Relaxed structures: Ag2CrO2

In Ag2CrO2, every Ag atom was replaced by Li, K, Cu or Au. Each began in the structure of Ag2CrO2, and the atoms and the lattice relaxed within its symmetry.

Ag2CrO2 (P-3m1), spin-polarized, relaxed in PBEsol+U (VASP):
{"group": "P-3m1", "cell": {"a": 2.94, "c": 8.602}, "sites": [["Ag", "2d", "1/3", "2/3", 0.3705], ["Cr", "1a", 0, 0, 0], ["O", "2d", "1/3", "2/3", 0.1172]]}

Ag2CrO2 (P-3m1), spin-polarized, relaxed in r2SCAN+rVV10 (our DFT code):
{"group": "P-3m1", "cell": {"a": 2.926, "c": 8.663}, "sites": [["Ag", "2d", "1/3", "2/3", 0.3702], ["Cr", "1a", 0, 0, 0], ["O", "2d", "1/3", "2/3", 0.115]]}

Ag2CrO2 (P-3m1), spin-polarized, relaxed in HSE06 (our DFT code):
{"group": "P-3m1", "cell": {"a": 2.968, "c": 8.645}, "sites": [["Ag", "2d", "1/3", "2/3", 0.3658], ["Cr", "1a", 0, 0, 0], ["O", "2d", "1/3", "2/3", 0.1152]]}

Ag2CrO2 (P-3m1), spin-polarized, relaxed in BLYP (SIESTA):
{"group": "P-3m1", "cell": {"a": 3.014, "c": 8.947}, "sites": [["Ag", "2d", "1/3", "2/3", 0.3689], ["Cr", "1a", 0, 0, 0], ["O", "2d", "1/3", "2/3", 0.1102]]}

Li2CrO2 (P-3m1), spin-polarized, not the ground state, unstable to distortion according to a learned potential, relaxed in r2SCAN (our DFT code):
{"group": "P-3m1", "cell": {"a": 3.0, "c": 8.177}, "sites": [["Cr", "1a", 0, 0, 0], ["Li", "2d", "1/3", "2/3", 0.3368], ["O", "2d", "1/3", "2/3", 0.1231]]}

Li2CrO2 (P-3m1), spin-polarized, not the ground state, unstable to distortion according to a learned potential, relaxed in PBEsol (our DFT code):
{"group": "P-3m1", "cell": {"a": 2.981, "c": 8.061}, "sites": [["Cr", "1a", 0, 0, 0], ["Li", "2d", "1/3", "2/3", 0.342], ["O", "2d", "1/3", "2/3", 0.1219]]}

Li2CrO2 (P-3m1), spin-polarized, not the ground state, unstable to distortion according to a learned potential, relaxed in PBEsol+U (VASP):
{"group": "P-3m1", "cell": {"a": 3.011, "c": 8.167}, "sites": [["Cr", "1a", 0, 0, 0], ["Li", "2d", "1/3", "2/3", 0.3378], ["O", "2d", "1/3", "2/3", 0.1239]]}

Li2CrO2 (P-3m1), spin-polarized, not the ground state, unstable to distortion according to a learned potential, relaxed in r2SCAN+rVV10 (our DFT code):
{"group": "P-3m1", "cell": {"a": 2.992, "c": 8.16}, "sites": [["Cr", "1a", 0, 0, 0], ["Li", "2d", "1/3", "2/3", 0.3375], ["O", "2d", "1/3", "2/3", 0.1234]]}

Li2CrO2 (P-3m1), spin-polarized, not the ground state, unstable to distortion according to a learned potential, relaxed in HSE06 (our DFT code):
{"group": "P-3m1", "cell": {"a": 2.998, "c": 8.162}, "sites": [["Cr", "1a", 0, 0, 0], ["Li", "2d", "1/3", "2/3", 0.3352], ["O", "2d", "1/3", "2/3", 0.1228]]}

K2CrO2 (P-3m1), spin-polarized, unstable to distortion according to a learned potential, relaxed in PBEsol (our DFT code):
{"group": "P-3m1", "cell": {"a": 3.192, "c": 10.596}, "sites": [["Cr", "1a", 0, 0, 0], ["K", "2d", "1/3", "2/3", 0.3072], ["O", "2d", "1/3", "2/3", 0.0855]]}

K2CrO2 (P-3m1), spin-polarized, unstable to distortion according to a learned potential, relaxed in PBEsol+U (VASP):
{"group": "P-3m1", "cell": {"a": 3.209, "c": 10.659}, "sites": [["Cr", "1a", 0, 0, 0], ["K", "2d", "1/3", "2/3", 0.3085], ["O", "2d", "1/3", "2/3", 0.0884]]}

K2CrO2 (P-3m1), spin-polarized, unstable to distortion according to a learned potential, relaxed in r2SCAN+rVV10 (our DFT code):
{"group": "P-3m1", "cell": {"a": 3.172, "c": 10.704}, "sites": [["Cr", "1a", 0, 0, 0], ["K", "2d", "1/3", "2/3", 0.3079], ["O", "2d", "1/3", "2/3", 0.0884]]}

K2CrO2 (P-3m1), spin-polarized, unstable to distortion according to a learned potential, relaxed in HSE06 (our DFT code):
{"group": "P-3m1", "cell": {"a": 3.191, "c": 10.728}, "sites": [["Cr", "1a", 0, 0, 0], ["K", "2d", "1/3", "2/3", 0.3074], ["O", "2d", "1/3", "2/3", 0.0878]]}

K2CrO2 (P-3m1), spin-polarized, unstable to distortion according to a learned potential, relaxed in BLYP (SIESTA):
{"group": "P-3m1", "cell": {"a": 3.281, "c": 10.832}, "sites": [["Cr", "1a", 0, 0, 0], ["K", "2d", "1/3", "2/3", 0.3083], ["O", "2d", "1/3", "2/3", 0.0863]]}

Cu2CrO2 (P-3m1), spin-polarized, not the ground state, relaxed in r2SCAN (our DFT code):
{"group": "P-3m1", "cell": {"a": 2.88, "c": 7.732}, "sites": [["Cr", "1a", 0, 0, 0], ["Cu", "2d", "1/3", "2/3", 0.3835], ["O", "2d", "1/3", "2/3", 0.1333]]}

Cu2CrO2 (P-3m1), spin-polarized, not the ground state, relaxed in PBEsol (our DFT code):
{"group": "P-3m1", "cell": {"a": 2.839, "c": 7.761}, "sites": [["Cr", "1a", 0, 0, 0], ["Cu", "2d", "1/3", "2/3", 0.3831], ["O", "2d", "1/3", "2/3", 0.1332]]}

Cu2CrO2 (P-3m1), spin-polarized, not the ground state, relaxed in PBEsol+U (VASP):
{"group": "P-3m1", "cell": {"a": 2.889, "c": 7.683}, "sites": [["Cr", "1a", 0, 0, 0], ["Cu", "2d", "1/3", "2/3", 0.3838], ["O", "2d", "1/3", "2/3", 0.1352]]}

Cu2CrO2 (P-3m1), spin-polarized, not the ground state, relaxed in r2SCAN+rVV10 (our DFT code):
{"group": "P-3m1", "cell": {"a": 2.865, "c": 7.724}, "sites": [["Cr", "1a", 0, 0, 0], ["Cu", "2d", "1/3", "2/3", 0.3836], ["O", "2d", "1/3", "2/3", 0.1338]]}

Cu2CrO2 (P-3m1), spin-polarized, not the ground state, relaxed in HSE06 (our DFT code):
{"group": "P-3m1", "cell": {"a": 2.907, "c": 7.803}, "sites": [["Cr", "1a", 0, 0, 0], ["Cu", "2d", "1/3", "2/3", 0.3774], ["O", "2d", "1/3", "2/3", 0.1312]]}

Au2CrO2 (P-3m1), spin-polarized, relaxed in r2SCAN (our DFT code):
{"group": "P-3m1", "cell": {"a": 2.926, "c": 8.818}, "sites": [["Au", "2d", "1/3", "2/3", 0.3694], ["Cr", "1a", 0, 0, 0], ["O", "2d", "1/3", "2/3", 0.1125]]}

Au2CrO2 (P-3m1), spin-polarized, relaxed in PBEsol (our DFT code):
{"group": "P-3m1", "cell": {"a": 2.891, "c": 8.832}, "sites": [["Au", "2d", "1/3", "2/3", 0.3695], ["Cr", "1a", 0, 0, 0], ["O", "2d", "1/3", "2/3", 0.1124]]}

Au2CrO2 (P-3m1), spin-polarized, relaxed in PBEsol+U (VASP):
{"group": "P-3m1", "cell": {"a": 2.927, "c": 8.707}, "sites": [["Au", "2d", "1/3", "2/3", 0.3698], ["Cr", "1a", 0, 0, 0], ["O", "2d", "1/3", "2/3", 0.1158]]}

Au2CrO2 (P-3m1), spin-polarized, relaxed in r2SCAN+rVV10 (our DFT code):
{"group": "P-3m1", "cell": {"a": 2.912, "c": 8.788}, "sites": [["Au", "2d", "1/3", "2/3", 0.3694], ["Cr", "1a", 0, 0, 0], ["O", "2d", "1/3", "2/3", 0.1132]]}

Au2CrO2 (P-3m1), spin-polarized, relaxed in HSE06 (our DFT code):
{"group": "P-3m1", "cell": {"a": 2.948, "c": 8.71}, "sites": [["Au", "2d", "1/3", "2/3", 0.3666], ["Cr", "1a", 0, 0, 0], ["O", "2d", "1/3", "2/3", 0.1144]]}

Au2CrO2 (P-3m1), held on the lattice of Ag2CrO2, spin-polarized, relaxed in r2SCAN (our DFT code):
{"group": "P-3m1", "cell": {"a": 2.941, "c": 8.69}, "sites": [["Au", "2d", "1/3", "2/3", 0.3697], ["Cr", "1a", 0, 0, 0], ["O", "2d", "1/3", "2/3", 0.1127]]}

Au2CrO2 (P-3m1), held on the lattice of Ag2CrO2, spin-polarized, relaxed in PBEsol (our DFT code):
{"group": "P-3m1", "cell": {"a": 2.909, "c": 8.668}, "sites": [["Au", "2d", "1/3", "2/3", 0.3696], ["Cr", "1a", 0, 0, 0], ["O", "2d", "1/3", "2/3", 0.1126]]}

Au2CrO2 (P-3m1), held on the lattice of Ag2CrO2, spin-polarized, relaxed in PBEsol+U (VASP):
{"group": "P-3m1", "cell": {"a": 2.94, "c": 8.602}, "sites": [["Au", "2d", "1/3", "2/3", 0.3701], ["Cr", "1a", 0, 0, 0], ["O", "2d", "1/3", "2/3", 0.1158]]}

Au2CrO2 (P-3m1), held on the lattice of Ag2CrO2, spin-polarized, relaxed in r2SCAN+rVV10 (our DFT code):
{"group": "P-3m1", "cell": {"a": 2.926, "c": 8.662}, "sites": [["Au", "2d", "1/3", "2/3", 0.3697], ["Cr", "1a", 0, 0, 0], ["O", "2d", "1/3", "2/3", 0.1133]]}

Au2CrO2 (P-3m1), held on the lattice of Ag2CrO2, spin-polarized, relaxed in HSE06 (our DFT code):
{"group": "P-3m1", "cell": {"a": 2.968, "c": 8.646}, "sites": [["Au", "2d", "1/3", "2/3", 0.367], ["Cr", "1a", 0, 0, 0], ["O", "2d", "1/3", "2/3", 0.1141]]}
